Relaxed structures: I41/amd Zr9S2(001) on I4/mcm RbN3(001)

2 cells of Zr9S2(001) on 5 of RbN3(001), with [1-10] along [2-10]; the film is strained by +1.1% and +1.1% in the plane and −0.7% along its normal. The learned potential PET-MAD placed the film on the substrate, for up to three pairs of terminations. DFT then relaxed up to 6 Å on each side of the interface, with the rest of the substrate held and the rest of the film rigid, and the same atoms of each slab alone.

The interface (150 N, 50 Rb, 24 S and 108 Zr atoms), relaxed in r2SCAN+rVV10:
332
Lattice="6.255 12.51 0 -12.51 6.255 0 0 0 48" pbc="T T F"
N -8.534 5.418 7.32
N -2.279 5.418 7.32
N -9.368 6.248 7.315
N -3.113 6.248 7.315
N -10.204 7.075 7.317
N -3.949 7.075 7.317
N 2.306 7.075 7.317
N -8.534 11.673 7.32
N -2.279 11.673 7.32
N 3.976 11.673 7.32
N -9.368 12.503 7.315
N -3.113 12.503 7.315
N 3.142 12.503 7.315
N -3.949 13.33 7.317
N 2.306 13.33 7.317
Rb -3.122 3.125 8.845
Rb -12.501 6.254 8.848
Rb -6.246 6.254 8.848
Rb 0.009 6.254 8.848
Rb -9.377 9.38 8.845
Rb -3.122 9.38 8.845
Rb 3.133 9.38 8.845
Rb -6.246 12.509 8.848
Rb 0.009 12.509 8.848
Rb -3.122 15.635 8.845
N 0.837 2.294 10.738
N -10.21 5.416 10.684
N -3.955 5.416 10.684
N 2.3 5.416 10.684
N -9.382 6.25 10.678
N -3.127 6.25 10.678
N -8.554 7.083 10.68
N -2.299 7.083 10.68
N -5.418 8.549 10.738
N 0.837 8.549 10.738
N -3.955 11.671 10.684
N 2.3 11.671 10.684
N -9.382 12.505 10.678
N -3.127 12.505 10.678
N 3.128 12.505 10.678
N -8.554 13.338 10.68
N -2.299 13.338 10.68
N 3.957 13.338 10.68
N -5.418 14.804 10.738
N 0.837 14.804 10.738
N -6.249 3.126 10.751
N 0.006 3.126 10.751
N -7.081 3.956 10.753
N -0.826 3.956 10.753
N -6.249 9.381 10.751
N 0.006 9.381 10.751
N -7.081 10.211 10.753
N -0.826 10.211 10.753
N -6.249 15.636 10.751
N -7.081 16.466 10.753
Rb 0 0 12.599
Rb -3.128 3.127 12.599
Rb -6.255 6.255 12.599
Rb 0 6.255 12.599
Rb -9.383 9.383 12.599
Rb -3.127 9.383 12.599
Rb 3.128 9.383 12.599
Rb -6.255 12.51 12.599
Rb 0 12.51 12.599
Rb -3.128 15.637 12.599
N -0.836 2.291 14.438
N -6.255 3.127 14.438
N 0 3.128 14.438
N -5.419 3.964 14.438
N 0.836 3.964 14.438
N -8.546 5.419 14.438
N -2.291 5.419 14.438
N -9.383 6.255 14.438
N -3.128 6.255 14.438
N 3.128 6.255 14.438
N -10.219 7.091 14.438
N -3.964 7.091 14.438
N 2.291 7.091 14.438
N -7.091 8.546 14.438
N -0.836 8.546 14.438
N -6.255 9.383 14.438
N 0 9.382 14.438
N -5.419 10.219 14.438
N 0.836 10.219 14.438
N -8.546 11.674 14.438
N -2.291 11.674 14.438
N 3.964 11.674 14.438
N -3.128 12.51 14.438
N 3.128 12.51 14.438
N -3.964 13.346 14.438
N 2.291 13.346 14.438
N -7.091 14.801 14.438
N -0.836 14.801 14.438
N -6.255 15.637 14.438
N -5.419 16.474 14.438
Rb 0 0 16.278
Rb -3.128 3.127 16.278
Rb -6.255 6.255 16.278
Rb 0 6.255 16.278
Rb -9.383 9.383 16.278
Rb -3.127 9.383 16.278
Rb 3.128 9.383 16.278
Rb -6.255 12.51 16.278
Rb 0 12.51 16.278
Rb -3.128 15.637 16.278
N 0.836 2.291 18.117
N -6.255 3.127 18.117
N 0 3.128 18.117
N -7.091 3.964 18.117
N -0.836 3.964 18.117
N -10.219 5.419 18.117
N -3.964 5.419 18.117
N 2.291 5.419 18.117
N -9.383 6.255 18.117
N -3.128 6.255 18.117
N 3.128 6.255 18.117
N -8.546 7.091 18.117
N -2.291 7.091 18.117
N -5.419 8.546 18.117
N 0.836 8.546 18.117
N -6.255 9.383 18.117
N 0 9.382 18.117
N -7.091 10.219 18.117
N -0.836 10.219 18.117
N -3.964 11.674 18.117
N 2.291 11.674 18.117
N -3.128 12.51 18.117
N 3.128 12.51 18.117
N -8.546 13.346 18.117
N -2.291 13.346 18.117
N 3.964 13.346 18.117
N -5.419 14.801 18.117
N 0.836 14.801 18.117
N -6.255 15.637 18.117
N -7.091 16.474 18.117
Rb -6.286 6.225 19.801
Rb -3.119 9.416 19.83
Rb 0.108 6.209 19.999
Rb -12.44 6.29 19.96
Rb 3.173 9.399 19.967
Rb -9.457 9.514 19.99
Rb -3.139 3.05 20.092
Rb -6.231 12.536 20.109
Rb 0.001 12.641 20.091
Rb -3.12 15.533 20.165
N -3.984 6.939 21.437
N -3.104 6.152 21.497
N -7.104 8.851 21.468
N 3.959 12.012 21.516
N -2.225 5.382 21.569
N -8.643 5.468 21.614
N -0.576 8.553 21.556
N -9.411 6.352 21.713
N 0.151 9.471 21.655
N -6.199 9.562 21.717
N -5.548 3.994 21.765
N -10.179 7.239 21.824
N 0.879 10.389 21.757
N -2.278 11.643 21.89
N 3.108 12.736 21.887
N -6.993 14.904 21.917
N -6.348 3.18 22.044
N 2.405 7.24 21.993
N -5.294 10.271 21.969
N -8.463 11.805 21.956
N -3.124 12.458 22.011
N -9.281 12.651 21.974
N -6.139 15.71 21.998
N -0.788 2.384 22.067
N 0.036 3.225 22.088
N 0.863 4.064 22.115
N -3.964 13.271 22.126
N -5.283 16.518 22.081
N 2.251 13.453 22.262
N -0.904 14.875 22.32
Rb -6.493 6.663 23.123
Rb -2.865 8.919 23.107
Rb 3.181 10.061 23.512
Rb -12.274 6.318 23.696
Rb -9.274 9.39 23.852
Rb 0.265 6.415 24.007
Rb -0.165 12.441 24.029
Rb -6.071 12.807 24.298
Rb -2.731 2.85 24.418
N -2.647 6.084 24.514
Rb -2.802 16.471 24.451
N -3.758 5.884 24.784
N -9.482 11.99 24.988
N -4.887 5.659 25.081
N 3.402 6.823 25.141
N 3.817 7.926 25.288
N -8.086 6.513 25.525
N -3.604 9.476 25.607
N -3.079 10.537 25.621
N 4.367 12.371 25.569
N -2.497 11.565 25.681
N -7.658 7.761 25.901
N 1.711 10.588 26.088
N 4.401 11.12 26.074
N -4.649 17.891 26.647
Zr -6.271 6.32 26.784
Zr 3.48 9.533 26.923
Zr 2.63 12.285 26.883
Zr -9.526 6.88 27.187
Zr -7.034 9.184 27.179
Zr 5.967 12.165 27.224
Zr 0.386 10.142 27.546
S 1.49 7.685 27.607
Zr -3.987 8.632 27.647
S -9.591 9.725 27.644
S -5.319 11.185 27.645
S -0.009 12.928 27.611
S -2.059 1.943 27.681
S -7.707 4.389 27.704
S -3.517 6.063 27.746
S -6.506 15.114 27.652
Zr -2.523 11.776 28.113
Zr -4.146 16.45 28.11
Zr 0.525 2.504 28.216
Zr -1.059 7.151 28.194
Zr -2.043 4.211 28.915
Zr 1.585 5.391 28.874
Zr -1.564 14.664 28.936
Zr -5.053 13.483 28.958
Zr 1.825 14.347 29.218
Zr -5.38 4.594 29.261
Zr -7.615 11.24 29.296
Zr -8.445 13.918 29.284
Zr -6.438 7.845 29.946
Zr -1.79 9.455 30.039
Zr 2.904 10.962 29.95
Zr -6.693 16.278 30.033
Zr -1.599 0.998 30.07
Zr -8.273 5.396 30.052
Zr 1.154 8.457 30.111
Zr -9.352 8.813 30.072
Zr -4.716 10.394 30.116
Zr 0.014 11.989 30.107
Zr -11.195 6.352 30.209
Zr -3.52 6.935 30.186
Zr 0.25 3.358 31.103
Zr -0.66 6.121 31.085
Zr -2.865 12.734 31.078
Zr -3.808 15.521 31.108
Zr -3.35 3.702 31.517
Zr -9.62 12.032 31.519
Zr -6.45 13.086 31.537
Zr -0.221 15.167 31.512
Zr -5.805 5.786 32.177
Zr 3.578 8.914 32.177
Zr -7.133 9.956 32.183
Zr 2.25 13.083 32.183
S -1.63 1.895 32.52
S -8.178 4.462 32.518
S -3.063 6.159 32.513
S 1.204 7.59 32.518
S -9.879 9.581 32.514
S -4.757 11.278 32.52
S -0.496 12.709 32.514
S -6.19 15.542 32.513
Zr -8.559 7.202 32.849
Zr 0.823 10.329 32.849
Zr -4.376 8.535 32.85
Zr 5.007 11.662 32.85
Zr 0.811 1.651 33.545
Zr -1.239 7.837 33.548
Zr -2.316 11.034 33.545
Zr -4.367 17.22 33.548
Zr -1.569 4.273 33.937
Zr 1.142 5.218 33.935
Zr -4.697 13.655 33.937
Zr -1.986 14.601 33.935
Zr -4.905 3.18 34.756
Zr -8.033 12.562 34.756
Zr -2.424 1.369 34.903
Zr -7.387 4.993 34.9
Zr -3.988 6.057 34.894
Zr 1.995 8.12 34.9
Zr -8.948 9.686 34.893
Zr -5.552 10.752 34.903
Zr 0.435 12.813 34.893
Zr -7.116 15.44 34.894
Zr -6.467 7.873 35.048
Zr 2.916 11.001 35.048
Zr -9.769 6.785 35.926
Zr -3.164 8.959 35.928
Zr -0.386 9.912 35.926
Zr -6.291 18.341 35.928
Zr 0.329 3.109 36.266
Zr -0.762 6.383 36.261
Zr -2.799 12.491 36.266
Zr -3.89 15.765 36.261
Zr -2.779 3.878 37.013
Zr 2.352 5.604 37.024
Zr -5.907 13.261 37.013
Zr -0.776 14.987 37.024
S -1.486 1.441 37.303
S -8.324 4.916 37.3
S -3.215 6.604 37.301
S 1.059 8.044 37.3
S -9.722 9.133 37.299
S -4.613 10.823 37.303
S -0.339 12.261 37.299
S -6.342 15.986 37.301
Zr -5.638 5.376 37.558
Zr 3.745 8.503 37.558
Zr -7.297 10.362 37.559
Zr 2.086 13.49 37.559
Zr -8.047 7.344 38.562
Zr -11.585 7.594 38.608
Zr -1.346 8.142 38.606
Zr -4.887 8.396 38.56
Zr 1.336 10.471 38.562
Zr -2.203 10.722 38.608
Zr 4.495 11.524 38.56
Zr -4.473 17.524 38.606
Zr -0.203 4.759 38.944
Zr -3.331 14.141 38.944
Zr -4.903 3.177 39.56
Zr -8.031 12.559 39.56
Zr -1.975 2.306 39.651
Zr -7.813 4.084 39.657
Zr -3.086 5.626 39.653
Zr 1.569 7.212 39.657
Zr -9.81 10.084 39.664
Zr -5.103 11.689 39.651
Zr -0.428 13.211 39.664
Zr -6.214 15.008 39.653
Zr -5.893 6.149 40.471
Zr 3.49 9.277 40.471
Zr -7.035 9.59 40.47
Zr 2.348 12.718 40.47

The strained slab of I41/amd Zr9S2(001) alone (24 S and 108 Zr atoms), relaxed in r2SCAN+rVV10:
132
Lattice="6.255 12.51 0 -12.51 6.255 0 0 0 26.88" pbc="T T F"
Zr -5.925 6.615 6.795
Zr -6.808 9.271 6.795
Zr 3.457 9.742 6.795
Zr 2.574 12.398 6.795
S -1.824 1.778 7.097
S -7.782 4.724 7.095
S -3.305 6.215 7.093
S 1.6 7.852 7.095
S -9.428 9.669 7.094
Zr 0.166 10.121 7.15
S -4.951 11.16 7.097
S -0.046 12.796 7.094
S -6.433 15.598 7.093
Zr -9.215 6.994 7.15
Zr -3.517 8.892 7.15
Zr 5.864 12.019 7.15
Zr 0.677 2.455 7.727
Zr -0.9 7.174 7.726
Zr -2.451 11.838 7.727
Zr -4.027 16.557 7.726
Zr -1.92 4.212 8.336
Zr 1.697 5.418 8.336
Zr -5.047 13.594 8.336
Zr -1.43 14.801 8.336
Zr -5.256 4.601 8.705
Zr -7.476 11.283 8.706
Zr -8.384 13.983 8.705
Zr 1.906 14.41 8.706
Zr -6.367 7.943 9.516
Zr 3.016 11.071 9.516
Zr -1.494 1.098 9.638
Zr -8.111 5.404 9.636
Zr -11.058 6.379 9.63
Zr -3.455 6.949 9.633
Zr 1.272 8.531 9.636
Zr -9.279 8.936 9.634
Zr -1.675 9.506 9.63
Zr -4.622 10.48 9.638
Zr 0.104 12.063 9.634
Zr -6.582 16.331 9.633
Zr 0.339 3.466 10.605
Zr -0.563 6.165 10.606
Zr -2.788 12.849 10.606
Zr -3.69 15.547 10.605
Zr -3.201 3.783 10.978
Zr -9.532 12.101 10.978
Zr -6.328 13.165 10.978
Zr -0.149 15.228 10.978
Zr -5.702 5.858 11.705
Zr 3.681 8.985 11.705
Zr -7.03 10.027 11.711
Zr 2.353 13.155 11.711
S -1.527 1.967 12.048
S -8.076 4.534 12.046
S -2.96 6.231 12.04
S 1.307 7.661 12.046
S -9.776 9.652 12.042
S -4.655 11.349 12.048
S -0.394 12.78 12.042
S -6.088 15.613 12.04
Zr -8.457 7.273 12.377
Zr -4.273 8.606 12.378
Zr 0.926 10.401 12.377
Zr 5.109 11.734 12.378
Zr -1.137 7.909 13.076
Zr -11.596 7.978 13.073
Zr -2.213 11.105 13.073
Zr -4.264 17.291 13.076
Zr -1.467 4.344 13.465
Zr 1.245 5.29 13.463
Zr -4.594 13.727 13.465
Zr -1.883 14.672 13.463
Zr -4.803 3.251 14.284
Zr -7.93 12.633 14.284
Zr -2.322 1.44 14.431
Zr -7.285 5.064 14.428
Zr -3.886 6.129 14.422
Zr 2.098 8.191 14.428
Zr -8.845 9.757 14.421
Zr -5.449 10.823 14.431
Zr 0.537 12.884 14.421
Zr -7.013 15.511 14.422
Zr -6.364 7.944 14.576
Zr 3.018 11.072 14.576
Zr -9.666 6.856 15.454
Zr -3.061 9.03 15.456
Zr -0.284 9.984 15.454
Zr -6.189 18.413 15.456
Zr 0.431 3.18 15.794
Zr -0.66 6.454 15.789
Zr -2.696 12.562 15.794
Zr -3.787 15.837 15.789
Zr -2.676 3.949 16.54
Zr -5.804 13.332 16.54
Zr 2.455 5.676 16.552
Zr -0.673 15.058 16.552
S -1.383 1.512 16.831
S -8.221 4.988 16.828
S -3.112 6.675 16.829
S 1.162 8.115 16.828
S -9.619 9.205 16.827
S -4.511 10.895 16.831
S -0.237 12.332 16.827
S -6.239 16.058 16.829
Zr -5.535 5.447 17.086
Zr 3.847 8.574 17.086
Zr -7.194 10.433 17.087
Zr 2.188 13.561 17.087
Zr -7.944 7.415 18.09
Zr -11.482 7.665 18.136
Zr -1.243 8.213 18.134
Zr -4.785 8.467 18.088
Zr 1.438 10.543 18.09
Zr -2.1 10.793 18.136
Zr 4.598 11.595 18.088
Zr -4.371 17.595 18.134
Zr -0.101 4.83 18.472
Zr -3.228 14.213 18.472
Zr -4.801 3.248 19.088
Zr -7.928 12.631 19.088
Zr -1.873 2.377 19.179
Zr -7.711 4.155 19.185
Zr -2.984 5.697 19.181
Zr 1.672 7.283 19.185
Zr -9.708 10.155 19.192
Zr -5 11.76 19.179
Zr -0.325 13.283 19.192
Zr -6.111 15.079 19.181
Zr -5.79 6.221 19.999
Zr 3.593 9.348 19.999
Zr -6.932 9.662 19.998
Zr 2.45 12.789 19.998

The interface (150 N, 50 Rb, 24 S and 108 Zr atoms), relaxed in r2SCAN+rVV10:
332
Lattice="6.255 12.51 0 -12.51 6.255 0 0 0 48" pbc="T T F"
Rb -6.251 6.223 6.973
Rb 0.005 6.223 6.973
Rb -6.251 12.478 6.973
Rb 0.004 12.478 6.973
Rb -6.251 18.733 6.973
N 0.771 2.215 8.57
N 0.013 3.112 8.6
N -7.003 4.008 8.629
N -0.748 4.008 8.629
N -10.267 5.487 8.603
N -4.012 5.487 8.603
N 2.243 5.487 8.603
N -9.376 6.253 8.596
N -3.121 6.253 8.596
N -8.484 7.018 8.591
N -2.229 7.018 8.591
N -5.484 8.47 8.57
N 0.771 8.47 8.57
N -6.243 9.367 8.6
N 0.012 9.367 8.6
N -7.003 10.263 8.629
N -0.748 10.263 8.629
N -4.012 11.742 8.603
N 2.243 11.742 8.603
N -9.376 12.508 8.596
N -3.121 12.508 8.596
N 3.134 12.508 8.596
N -8.484 13.273 8.591
N -2.229 13.273 8.591
N 4.026 13.273 8.591
N -5.484 14.725 8.57
N 0.771 14.725 8.57
N -6.243 15.622 8.6
N 0.013 15.622 8.6
N -7.003 16.518 8.629
Rb -3.128 3.127 10.325
Rb -9.383 9.382 10.325
Rb -3.128 9.382 10.325
Rb 3.127 9.382 10.325
Rb -3.128 15.637 10.325
Rb 0.002 0.003 10.554
Rb -6.254 6.258 10.554
Rb 0.001 6.258 10.554
Rb -6.254 12.513 10.554
Rb 0.001 12.513 10.554
N -0.836 2.291 12.331
N -6.255 3.127 12.331
N 0 3.128 12.331
N -5.419 3.964 12.331
N 0.836 3.964 12.331
N -8.546 5.419 12.331
N -2.291 5.419 12.331
N -9.383 6.255 12.331
N -3.128 6.255 12.331
N 3.128 6.255 12.331
N -10.219 7.091 12.331
N -3.964 7.091 12.331
N 2.291 7.091 12.331
N -7.091 8.546 12.331
N -0.836 8.546 12.331
N -6.255 9.383 12.331
N 0 9.382 12.331
N -5.419 10.219 12.331
N 0.836 10.219 12.331
N -8.546 11.674 12.331
N -2.291 11.674 12.331
N 3.964 11.674 12.331
N -3.128 12.51 12.331
N 3.128 12.51 12.331
N -3.964 13.346 12.331
N 2.291 13.346 12.331
N -7.091 14.801 12.331
N -0.836 14.801 12.331
N -6.255 15.637 12.331
N -5.419 16.474 12.331
Rb 0 0 14.17
Rb -3.128 3.127 14.17
Rb -6.255 6.255 14.17
Rb 0 6.255 14.17
Rb -9.383 9.383 14.17
Rb -3.127 9.383 14.17
Rb 3.128 9.383 14.17
Rb -6.255 12.51 14.17
Rb 0 12.51 14.17
Rb -3.128 15.637 14.17
N 0.836 2.291 16.01
N -6.255 3.127 16.01
N 0 3.128 16.01
N -7.091 3.964 16.01
N -0.836 3.964 16.01
N -10.219 5.419 16.01
N -3.964 5.419 16.01
N 2.291 5.419 16.01
N -9.383 6.255 16.01
N -3.128 6.255 16.01
N 3.128 6.255 16.01
N -8.546 7.091 16.01
N -2.291 7.091 16.01
N -5.419 8.546 16.01
N 0.836 8.546 16.01
N -6.255 9.383 16.01
N 0 9.382 16.01
N -7.091 10.219 16.01
N -0.836 10.219 16.01
N -3.964 11.674 16.01
N 2.291 11.674 16.01
N -3.128 12.51 16.01
N 3.128 12.51 16.01
N -8.546 13.346 16.01
N -2.291 13.346 16.01
N 3.964 13.346 16.01
N -5.419 14.801 16.01
N 0.836 14.801 16.01
N -6.255 15.637 16.01
N -7.091 16.474 16.01
Rb 0 0 17.849
Rb -3.128 3.127 17.849
Rb -6.255 6.255 17.849
Rb 0 6.255 17.849
Rb -9.383 9.383 17.849
Rb -3.127 9.383 17.849
Rb 3.128 9.383 17.849
Rb -6.255 12.51 17.849
Rb 0 12.51 17.849
Rb -3.128 15.637 17.849
N -0.031 3.078 19.649
N 0.812 3.898 19.6
N -7.058 8.614 19.624
N -0.044 9.329 19.636
N 0.794 10.155 19.605
N -7.068 14.874 19.6
N -0.875 2.259 19.7
N -8.562 5.429 19.718
N -2.331 5.357 19.67
N -3.129 6.221 19.674
N -9.39 6.265 19.724
N 3.127 6.257 19.735
N -10.221 7.101 19.729
N -3.929 7.086 19.679
N 2.265 7.06 19.738
N -0.884 8.505 19.671
N -6.22 9.44 19.658
N -5.38 10.264 19.696
N -8.522 11.708 19.736
N -2.333 11.675 19.678
N 3.965 11.67 19.723
N -3.13 12.542 19.672
N 3.133 12.504 19.726
N 2.303 13.339 19.73
N -3.927 13.407 19.665
N -6.225 15.694 19.654
N -5.381 16.513 19.71
N -6.255 3.127 19.792
N -5.394 3.93 19.794
N -0.861 14.833 19.789
Rb -6.239 6.324 21.409
Rb -0.031 12.438 21.41
Rb -0.004 0.014 21.527
Rb -0.103 6.005 21.496
Rb 3.133 9.375 21.538
Rb -6.157 12.761 21.482
Rb -9.41 9.41 21.568
Rb -3.139 9.37 21.58
Rb -3.059 3.008 21.801
Rb -3.183 15.769 21.786
N 0.389 8.669 22.639
N -6.688 10.129 22.717
N -0.297 9.549 23.014
N -0.16 3.042 23.109
N -6.005 9.229 23.051
N -6.028 15.641 23.126
N -6.253 3.142 23.2
N -6.86 4.149 23.205
N 2.253 5.46 23.212
N 3.111 6.266 23.177
N -8.485 7.16 23.249
N -3.469 12.974 23.237
N -8.545 13.335 23.188
N 0.609 14.643 23.193
N -2.698 5.795 23.283
N 2.163 11.556 23.318
N -9.448 6.495 23.378
N -5.311 8.336 23.375
N -0.996 10.423 23.38
N 3.126 12.231 23.392
N -10.411 5.829 23.504
N 4.091 12.903 23.461
N -0.402 3.013 24.248
N -2.345 6.149 24.334
N -3.757 12.638 24.314
N -5.753 15.703 24.256
Rb 1.049 7.475 25.061
Rb -7.095 11.585 25.056
Rb 0.081 12.494 25.142
Rb -6.481 6.329 25.187
N -0.656 2.961 25.403
N -1.965 6.528 25.393
N -4.066 12.278 25.401
N -5.468 15.785 25.402
Rb 6.191 12.471 25.584
Zr -1.008 3.358 27.54
Zr -5.068 15.436 27.538
Zr -1.935 6.069 27.577
Zr -4.136 12.728 27.587
S -2.881 1.496 28.08
Zr -4.339 3.745 28.128
S -9.449 4.793 28.081
S -4.552 6.423 28.092
S -0.067 7.926 28.124
S -10.91 9.227 28.105
S -6.014 10.874 28.114
S -1.529 12.368 28.11
S -7.676 15.836 28.107
Zr 1.391 5.646 28.2
Zr -7.457 13.16 28.215
Zr -1.746 15.049 28.161
Zr -6.937 5.435 28.794
Zr 2.448 8.583 28.771
Zr -8.521 10.218 28.763
Zr 0.865 13.362 28.787
Zr -9.561 7.218 29.294
Zr -5.913 8.434 29.313
Zr -0.161 10.366 29.318
Zr 3.485 11.583 29.301
Zr -0.347 1.354 29.662
Zr -2.595 8.072 29.676
Zr -3.474 10.726 29.676
Zr -5.727 17.447 29.66
Zr -1.463 4.71 30.458
Zr -4.616 14.092 30.457
Zr -3.187 2.174 30.619
Zr 1.436 3.712 30.63
Zr -4.371 5.702 30.625
Zr 0.246 7.251 30.635
Zr -6.317 11.545 30.632
Zr -1.704 13.101 30.629
Zr -7.511 15.094 30.633
Zr -2.89 16.628 30.623
Zr -6.165 3.145 30.692
Zr -9.292 12.527 30.703
Zr -7.276 6.48 31.591
Zr -8.175 9.183 31.59
Zr 2.101 9.619 31.592
Zr 1.203 12.324 31.592
Zr -10.83 6.801 31.975
Zr -4.625 8.867 31.984
Zr -1.448 9.933 31.985
Zr 4.759 12.001 31.978
Zr -0.754 2.643 32.69
Zr -2.193 6.776 32.696
Zr -3.881 12.026 32.69
Zr -5.321 16.158 32.696
S -9.154 4.996 33.027
S -4.886 6.408 33.033
S 0.229 8.124 33.027
S -10.57 9.263 33.031
S 4.496 9.535 33.033
S -6.299 10.679 33.026
S -1.188 12.391 33.031
S 3.084 13.807 33.026
Zr -3.546 3.985 33.363
Zr 0.601 5.429 33.362
Zr -6.674 13.367 33.363
Zr -2.527 14.811 33.362
Zr -6.693 4.748 34.058
Zr 2.689 7.876 34.058
Zr -8.764 10.927 34.061
Zr 0.618 14.055 34.061
Zr -9.098 7.404 34.448
Zr 0.285 10.531 34.448
Zr -6.362 8.274 34.45
Zr 3.021 11.401 34.45
Zr -12.419 6.273 35.268
Zr -3.037 9.401 35.268
Zr -2.37 1.77 35.407
Zr 0.989 2.958 35.413
Zr -3.935 6.464 35.416
Zr -0.579 7.649 35.406
Zr -5.497 11.153 35.407
Zr -2.139 12.34 35.413
Zr -7.063 15.846 35.416
Zr -3.706 17.031 35.406
Zr -1.476 4.71 35.561
Zr -4.603 14.093 35.561
Zr -4.77 3.597 36.441
Zr 1.818 5.821 36.439
Zr -7.898 12.979 36.441
Zr -1.309 15.203 36.439
Zr -7.181 6.203 36.779
Zr 2.201 9.331 36.779
Zr -8.273 9.477 36.774
Zr 1.109 12.605 36.774
Zr -10.297 6.986 37.537
Zr -5.157 8.684 37.525
Zr -0.915 10.114 37.537
Zr 4.226 11.811 37.525
S -3.316 1.743 37.814
S -9.011 4.544 37.812
S -4.729 5.958 37.815
S 0.372 7.671 37.812
S -10.727 9.714 37.813
S -6.444 11.125 37.814
S -1.344 12.841 37.813
S -7.857 15.34 37.815
Zr -0.641 2.215 38.071
Zr -2.306 7.199 38.072
Zr -3.768 11.597 38.071
Zr -5.433 16.582 38.072
Zr -3.054 4.181 39.073
Zr -6.597 4.43 39.121
Zr 0.106 5.235 39.075
Zr 2.786 7.558 39.121
Zr -8.861 11.235 39.119
Zr -6.181 13.563 39.073
Zr 0.521 14.362 39.119
Zr -3.022 14.617 39.075
Zr -7.746 7.843 39.457
Zr 1.637 10.97 39.457
Zr -12.419 6.27 40.073
Zr -3.037 9.397 40.073
Zr -9.51 5.357 40.177
Zr -4.857 6.944 40.164
Zr -0.128 8.485 40.177
Zr -10.636 8.742 40.17
Zr 4.526 10.072 40.164
Zr -5.96 10.266 40.166
Zr -1.253 11.869 40.17
Zr 3.423 13.394 40.166
Zr -0.901 2.986 40.984
Zr -2.052 6.425 40.983
Zr -4.029 12.369 40.984
Zr -5.18 15.807 40.983
